Relaxed surfaces of CaSrAlLiMg2N4 (P21/m)

Miller indices refer to the conventional cell with roughly a = 6.0 Å, b = 7.1 Å, c = 6.0 Å, beta = 90.3°. A slab's termination, or an adsorbate's site, needn't be the most stable one. Unless it was free, the lattice is the bulk crystal's, which may come from another functional.

A (101) slab (6 Al, 6 Ca, 6 Li, 12 Mg, 24 N and 6 Sr atoms), relaxed in r2SCAN:
60
Lattice="7.0876 0 0 0 8.5833 0 0 0 28.1373" pbc="T T F"
Ca 3.456 0.607 7.901
Mg 7.046 2.83 8.134
Mg 3.707 3.331 8.145
N 5.219 1.955 8.349
N 1.935 2.278 8.307
N 0.129 4.446 9.556
N 3.401 4.63 9.638
Sr 5.375 6.262 9.598
Li 1.428 0.946 9.703
Al 1.792 3.521 9.8
Sr 1.734 6.587 9.81
Al 5.397 0.876 9.985
Li 5.383 3.379 9.96
N 3.737 8.385 10.09
N 6.929 8.385 10.3
N 5.327 2.168 11.464
N 1.761 2.635 11.495
Mg 3.377 1.325 11.625
Mg 0.15 1.302 11.78
Ca 7.085 4.336 12.006
Ca 3.54 4.377 12.034
Mg 3.702 7.316 12.103
Mg 6.95 7.311 12.166
N 1.783 6.387 12.418
N 5.327 6.029 12.5
N 0.184 0.226 13.641
N 3.384 0.222 13.581
Al 1.794 7.759 13.853
Sr 5.303 1.997 13.974
Li 5.288 7.66 14.041
Li 1.744 5.286 14.097
Sr 1.759 2.366 14.163
Al 5.337 5.187 14.284
N 3.728 4.137 14.496
N 6.928 4.141 14.557
N 1.783 6.917 15.638
N 5.327 6.559 15.719
Mg 0.158 5.63 16.035
Mg 3.406 5.635 15.971
Ca 3.541 0.026 16.131
Ca 7.084 8.568 16.103
Mg 3.693 3.06 16.358
Mg 6.921 3.037 16.512
N 5.305 1.728 16.643
N 1.783 2.194 16.673
N 3.385 4.56 17.837
N 0.194 4.56 18.047
Li 1.839 0.983 18.177
Al 1.853 3.486 18.152
Al 5.336 0.841 18.337
Sr 5.278 6.359 18.327
Li 4.971 3.416 18.434
Sr 1.831 6.684 18.539
N 6.945 8.316 18.5
N 3.673 8.5 18.581
N 5.479 2.084 19.83
N 1.675 2.407 19.788
Mg 0.163 1.031 19.992
Mg 3.502 1.532 20.003
Ca 7 3.755 20.237

A (101) slab (6 Al, 6 Ca, 6 Li, 12 Mg, 24 N and 6 Sr atoms), relaxed in r2SCAN:
60
Lattice="7.0876 0 0 0 8.5833 0 0 0 28.3187" pbc="T T F"
Sr 5.316 2.224 7.696
Li 1.772 3.74 7.982
N 3.77 4.013 8.298
N 6.862 4.013 8.298
Al 5.316 5.016 8.335
N 5.316 6.523 9.369
Mg 0.299 5.621 9.634
Mg 3.244 5.621 9.634
N 1.772 7.002 9.728
Ca 0.084 8.568 10.001
Ca 3.46 8.568 10.001
Mg 3.613 2.954 10.137
Mg 7.019 2.954 10.137
N 5.316 1.649 10.31
N 1.772 2.023 10.473
N 0.167 4.472 11.615
N 3.377 4.472 11.615
Al 1.772 3.42 11.886
Sr 5.316 6.249 11.901
Li 5.316 3.395 12.003
Li 1.772 0.883 12.055
Al 5.316 0.856 12.183
Sr 1.772 6.563 12.184
N 3.716 8.39 12.457
N 6.915 8.39 12.457
N 5.316 2.227 13.574
N 1.772 2.618 13.655
Mg 0.144 1.312 13.914
Mg 3.4 1.312 13.914
Ca 0 4.315 14.159
Ca 3.544 4.315 14.159
Mg 3.688 7.318 14.404
Mg 6.943 7.318 14.404
N 5.316 6.012 14.664
N 1.772 6.404 14.745
N 0.172 0.241 15.862
N 3.372 0.241 15.862
Sr 5.316 2.068 16.134
Al 1.772 7.774 16.136
Li 1.772 5.235 16.315
Li 5.316 7.748 16.263
Sr 1.772 2.382 16.417
Al 5.316 5.21 16.432
N 3.711 4.158 16.704
N 6.921 4.158 16.704
N 5.316 6.607 17.846
N 1.772 6.982 18.008
Mg 0.069 5.676 18.182
Mg 3.475 5.676 18.182
Ca 3.628 0.062 18.317
Ca 7.004 0.062 18.317
N 5.316 1.629 18.591
Mg 3.843 3.009 18.684
Mg 6.788 3.009 18.684
N 1.772 2.107 18.95
Al 1.772 3.615 19.984
N 0.226 4.618 20.02
N 3.318 4.618 20.02
Li 5.316 4.891 20.336
Sr 1.772 6.406 20.623

A (100) slab (4 Al, 4 Ca, 4 Li, 8 Mg, 16 N and 4 Sr atoms), relaxed in r2SCAN:
40
Lattice="6.0202 0 0 0 7.0876 0 0 0 27.5068" pbc="T T F"
Sr 2.788 1.77 8.16
Ca 0.027 3.566 8.287
Li 0.144 0.384 9.032
N 1.98 3.801 9.351
N 5.334 5.388 9.425
N 1.993 7.033 9.422
N 4.823 1.879 9.451
Mg 3.988 6.874 9.945
Mg 3.946 3.904 10.029
Al 1.178 5.433 9.95
Mg 1.787 3.358 11.421
Mg 1.879 0.346 11.456
Al 4.951 1.838 11.486
Li 5.255 5.419 11.546
N 1.128 5.394 11.895
N 4.028 0.235 12.03
N 3.986 3.413 12.053
N 0.702 1.839 12.291
Sr 3.022 5.381 13.5
Ca 5.965 0.056 13.737
Ca 5.946 3.6 13.77
Sr 2.869 1.837 14.007
N 5.189 5.383 15.215
N 1.862 3.779 15.477
N 1.904 6.956 15.454
N 4.762 1.85 15.612
Li 0.635 1.875 15.96
Al 0.94 5.381 16.021
Mg 4.012 3.889 16.051
Mg 4.103 6.902 16.086
Mg 1.944 0.361 17.478
Al 4.712 1.889 17.556
Mg 1.903 3.33 17.562
N 0.557 1.844 18.081
N 3.898 3.49 18.085
N 1.067 5.423 18.055
N 3.91 0.257 18.156
Li 5.746 3.928 18.475
Ca 5.863 0.022 19.22
Sr 3.102 5.314 19.347

A (001) slab (4 Al, 4 Ca, 4 Li, 8 Mg, 16 N and 4 Sr atoms), relaxed in r2SCAN:
40
Lattice="6.0537 0 0 0 7.0876 0 0 0 27.56" pbc="T T F"
Sr 0.034 5.316 7.763
Li 4.993 1.772 8.528
N 4.566 3.732 8.847
N 4.566 6.9 8.847
Mg 2.581 0.251 9.214
Mg 2.581 3.293 9.214
N 1.973 5.316 9.496
Al 3.94 5.316 9.706
N 1.516 1.772 9.991
Ca 5.926 0.154 10.769
Ca 5.926 3.39 10.769
Li 2.121 5.316 11.513
N 4.458 5.316 11.567
Al 2.269 1.772 11.803
N 4.217 1.772 11.914
N 1.651 0.169 12.7
N 1.651 3.375 12.7
Mg 3.736 3.709 12.726
Mg 3.736 6.922 12.726
Sr 0.175 5.316 13.664
Sr 5.814 1.772 13.896
Mg 2.253 0.166 14.834
Mg 2.253 3.378 14.834
N 4.338 3.713 14.86
N 4.338 6.919 14.86
N 1.772 5.316 15.646
Al 3.72 5.316 15.757
N 1.531 1.772 15.993
Li 3.868 1.772 16.047
Ca 0.063 3.698 16.791
Ca 0.063 6.934 16.791
N 4.473 5.316 17.569
Al 2.049 1.772 17.854
N 4.017 1.772 18.064
Mg 3.408 3.795 18.346
Mg 3.408 6.837 18.346
N 1.423 0.188 18.713
N 1.423 3.356 18.713
Li 0.996 5.316 19.032
Sr 5.956 1.772 19.797
